Relaxed structures from a DFT study of atomic Al adsorbed on Al-terminated θ-CuAl2(001) precovered with 8.2 N per nm²

They can include metastable forms and reference structures, such as a clean host or a free molecule. Learned potentials proposed many of the starting structures, and made any amorphous part.

A slab (Al65Cu24N12), relaxed in rev-vdW-DF2 with the first 48 atoms held:
101
Lattice="12.0884 0 0 0 12.0884 0 0 0 22.5" pbc="T T F"
Al 3.979 0.957 6
Al 10.023 0.957 6
Al 0.957 2.065 6
Al 7.001 2.065 6
Al 5.088 3.979 6
Al 11.132 3.979 6
Al 2.065 5.088 6
Al 8.11 5.088 6
Al 3.979 7.001 6
Al 10.023 7.001 6
Al 0.957 8.11 6
Al 7.001 8.11 6
Al 5.088 10.023 6
Al 11.132 10.023 6
Al 2.065 11.132 6
Al 8.11 11.132 6
Cu 0 0 7.218
Cu 6.044 0 7.218
Cu 3.022 3.022 7.218
Cu 9.066 3.022 7.218
Cu 0 6.044 7.218
Cu 6.044 6.044 7.218
Cu 3.022 9.066 7.218
Cu 9.066 9.066 7.218
Al 2.065 0.957 8.435
Al 8.11 0.957 8.435
Al 5.088 2.065 8.435
Al 11.132 2.065 8.435
Al 0.957 3.979 8.435
Al 7.001 3.979 8.435
Al 3.979 5.088 8.435
Al 10.023 5.088 8.435
Al 2.065 7.001 8.435
Al 8.11 7.001 8.435
Al 5.088 8.11 8.435
Al 11.132 8.11 8.435
Al 0.957 10.023 8.435
Al 7.001 10.023 8.435
Al 3.979 11.132 8.435
Al 10.023 11.132 8.435
Cu 0 0 9.653
Cu 6.044 0 9.653
Cu 3.022 3.022 9.653
Cu 9.066 3.022 9.653
Cu 0 6.044 9.653
Cu 6.044 6.044 9.653
Cu 3.022 9.066 9.653
Cu 9.066 9.066 9.653
Al 11.262 3.81 10.673
Al 8.229 5.177 10.679
Al 4.003 6.989 10.716
Al 11.195 9.936 10.707
Al 8.203 11.271 10.671
Al 5.083 3.922 10.799
Al 6.987 8.113 10.811
Al 5.033 10.032 10.802
Al 4.055 1.061 10.941
Al 10.16 1.069 10.943
Al 7.059 2.072 10.901
Al 2.056 5.1 10.86
Al 10.071 7.127 10.902
Al 1.064 8.015 10.911
Al 2.106 11.199 10.86
Al 1.112 1.889 10.983
Cu 9.128 3.234 12.016
Cu 6.242 5.942 11.973
Cu 11.933 5.855 11.987
Cu 8.973 9.226 11.964
Cu 6.156 11.995 11.996
Cu 12.023 11.849 12.164
Cu 2.971 3.255 12.291
Cu 3.013 9.333 12.291
Al 5.06 8.189 13.011
Al 2.769 6.838 13.106
Al 0.539 9.676 13.145
Al 0.599 3.74 13.38
Al 9.826 11.402 13.363
Al 4.513 4.944 13.489
Al 4.197 11.258 13.587
Al 1.474 1.092 13.696
Al 4.457 2.032 13.868
Al 7.273 3.642 13.924
N 6.344 5.24 13.914
N 8.979 9.812 13.887
N 6.128 11.371 13.937
N 9.152 3.622 14.017
N 11.807 5.31 13.97
Al 7.144 9.838 14.015
Al 9.97 5.268 14.065
N 3.246 0.656 14.189
Al 10.244 2.079 14.189
N 0.015 2.196 14.22
N 9.076 0.671 14.332
Al 7.245 0.75 14.267
Al 7.278 6.784 14.31
Al 0.564 6.928 14.264
N 6.291 8.297 14.346
Al 9.973 8.315 14.26
N 11.773 8.517 14.32
N 6.22 2.24 14.382
N 9.075 6.755 14.56

A slab (Al65Cu24N12), relaxed in rev-vdW-DF2 with the first 48 atoms held:
101
Lattice="12.0884 0 0 0 12.0884 0 0 0 22.5" pbc="T T F"
Al 3.979 0.957 6
Al 10.023 0.957 6
Al 0.957 2.065 6
Al 7.001 2.065 6
Al 5.088 3.979 6
Al 11.132 3.979 6
Al 2.065 5.088 6
Al 8.11 5.088 6
Al 3.979 7.001 6
Al 10.023 7.001 6
Al 0.957 8.11 6
Al 7.001 8.11 6
Al 5.088 10.023 6
Al 11.132 10.023 6
Al 2.065 11.132 6
Al 8.11 11.132 6
Cu 0 0 7.218
Cu 6.044 0 7.218
Cu 3.022 3.022 7.218
Cu 9.066 3.022 7.218
Cu 0 6.044 7.218
Cu 6.044 6.044 7.218
Cu 3.022 9.066 7.218
Cu 9.066 9.066 7.218
Al 2.065 0.957 8.435
Al 8.11 0.957 8.435
Al 5.088 2.065 8.435
Al 11.132 2.065 8.435
Al 0.957 3.979 8.435
Al 7.001 3.979 8.435
Al 3.979 5.088 8.435
Al 10.023 5.088 8.435
Al 2.065 7.001 8.435
Al 8.11 7.001 8.435
Al 5.088 8.11 8.435
Al 11.132 8.11 8.435
Al 0.957 10.023 8.435
Al 7.001 10.023 8.435
Al 3.979 11.132 8.435
Al 10.023 11.132 8.435
Cu 0 0 9.653
Cu 6.044 0 9.653
Cu 3.022 3.022 9.653
Cu 9.066 3.022 9.653
Cu 0 6.044 9.653
Cu 6.044 6.044 9.653
Cu 3.022 9.066 9.653
Cu 9.066 9.066 9.653
Al 11.253 9.781 10.635
Al 4.006 0.936 10.737
Al 11.255 3.845 10.683
Al 8.148 5.195 10.697
Al 8.247 11.265 10.676
Al 7.022 2.121 10.833
Al 5.003 4.011 10.818
Al 2.117 5.121 10.837
Al 5.142 9.982 10.756
Al 10.06 7.072 10.9
Al 1.209 7.858 10.933
Al 7.052 8.083 10.886
Al 2.048 11.162 10.882
Al 10.161 1.116 10.97
Al 1.1 1.947 10.992
Al 4.074 7.108 10.968
Cu 9.119 3.325 12.011
Cu 11.984 5.873 12.003
Cu 6.117 5.965 12.028
Cu 9.049 9.232 11.989
Cu 6.231 12.047 11.973
Cu 11.836 11.664 12.096
Cu 3.119 9.279 12.18
Cu 2.938 3.329 12.406
Al 5.093 2.251 12.978
Al 0.672 9.547 13
Al 2.807 0.83 13.149
Al 4.49 10.981 13.444
Al 0.675 3.715 13.536
Al 9.815 11.454 13.48
Al 4.157 5.241 13.644
Al 4.388 8.045 13.881
N 9.113 9.775 13.937
N 6.295 11.329 13.917
Al 0.426 0.831 13.964
Al 7.225 3.876 13.996
N 9.089 3.861 13.992
N 6.146 5.379 13.976
Al 10.155 5.396 14.005
N 12.067 5.411 13.968
Al 7.226 9.735 13.951
Al 1.198 6.888 14.107
Al 10.224 8.297 14.233
N 0.002 8.359 14.242
Al 7.249 0.784 14.286
N 6.341 2.341 14.305
Al 9.98 2.274 14.289
N 3.111 6.691 14.252
Al 7.279 6.853 14.275
N 9.052 0.726 14.433
N 11.777 2.412 14.404
N 6.183 8.309 14.375
N 9.132 6.83 14.464

A slab (Al64Cu24N12), relaxed in rev-vdW-DF2 with the first 48 atoms held:
100
Lattice="12.0884 0 0 0 12.0884 0 0 0 22.5" pbc="T T F"
Al 3.979 0.957 6
Al 10.023 0.957 6
Al 0.957 2.065 6
Al 7.001 2.065 6
Al 5.088 3.979 6
Al 11.132 3.979 6
Al 2.065 5.088 6
Al 8.11 5.088 6
Al 3.979 7.001 6
Al 10.023 7.001 6
Al 0.957 8.11 6
Al 7.001 8.11 6
Al 5.088 10.023 6
Al 11.132 10.023 6
Al 2.065 11.132 6
Al 8.11 11.132 6
Cu 0 0 7.218
Cu 6.044 0 7.218
Cu 3.022 3.022 7.218
Cu 9.066 3.022 7.218
Cu 0 6.044 7.218
Cu 6.044 6.044 7.218
Cu 3.022 9.066 7.218
Cu 9.066 9.066 7.218
Al 2.065 0.957 8.435
Al 8.11 0.957 8.435
Al 5.088 2.065 8.435
Al 11.132 2.065 8.435
Al 0.957 3.979 8.435
Al 7.001 3.979 8.435
Al 3.979 5.088 8.435
Al 10.023 5.088 8.435
Al 2.065 7.001 8.435
Al 8.11 7.001 8.435
Al 5.088 8.11 8.435
Al 11.132 8.11 8.435
Al 0.957 10.023 8.435
Al 7.001 10.023 8.435
Al 3.979 11.132 8.435
Al 10.023 11.132 8.435
Cu 0 0 9.653
Cu 6.044 0 9.653
Cu 3.022 3.022 9.653
Cu 9.066 3.022 9.653
Cu 0 6.044 9.653
Cu 6.044 6.044 9.653
Cu 3.022 9.066 9.653
Cu 9.066 9.066 9.653
Al 11.283 3.754 10.633
Al 8.206 5.168 10.686
Al 11.254 9.882 10.69
Al 8.193 11.252 10.673
Al 5.07 3.94 10.812
Al 2.101 5.121 10.843
Al 6.973 8.133 10.812
Al 5.031 10.019 10.815
Al 10.14 1.048 10.929
Al 7.052 2.077 10.897
Al 4.047 7.068 10.944
Al 10.066 7.105 10.875
Al 2.106 11.177 10.877
Al 4.048 1.066 10.952
Al 1.162 1.88 10.993
Al 1.17 7.88 11.07
Cu 11.87 5.743 11.939
Cu 9.169 3.244 12.013
Cu 6.221 5.946 11.982
Cu 8.979 9.194 11.96
Cu 6.136 11.977 11.993
Cu 12.012 11.866 12.152
Cu 3.027 3.335 12.324
Cu 3.049 9.301 12.307
Al 0.57 9.762 13.141
Al 0.715 3.745 13.424
Al 9.824 11.352 13.368
Al 4.461 5.137 13.565
Al 4.604 7.87 13.574
Al 4.216 11.206 13.596
Al 1.513 1.067 13.69
Al 4.503 1.998 13.802
Al 0.714 7.026 13.823
Al 7.322 3.618 13.919
N 6.379 5.202 13.896
Al 7.1 9.73 13.901
N 8.969 9.753 13.881
N 6.146 11.312 13.92
N 9.226 3.626 14.01
N 11.958 5.35 13.959
Al 10.093 5.263 14.095
N 3.285 0.626 14.168
Al 10.287 2.054 14.158
N 0.062 2.192 14.201
Al 7.268 0.691 14.262
N 9.104 0.651 14.312
N 6.265 2.2 14.339
Al 7.328 6.739 14.289
N 6.252 8.201 14.331
Al 10.038 8.299 14.273
N 11.85 8.523 14.264
N 9.136 6.734 14.539
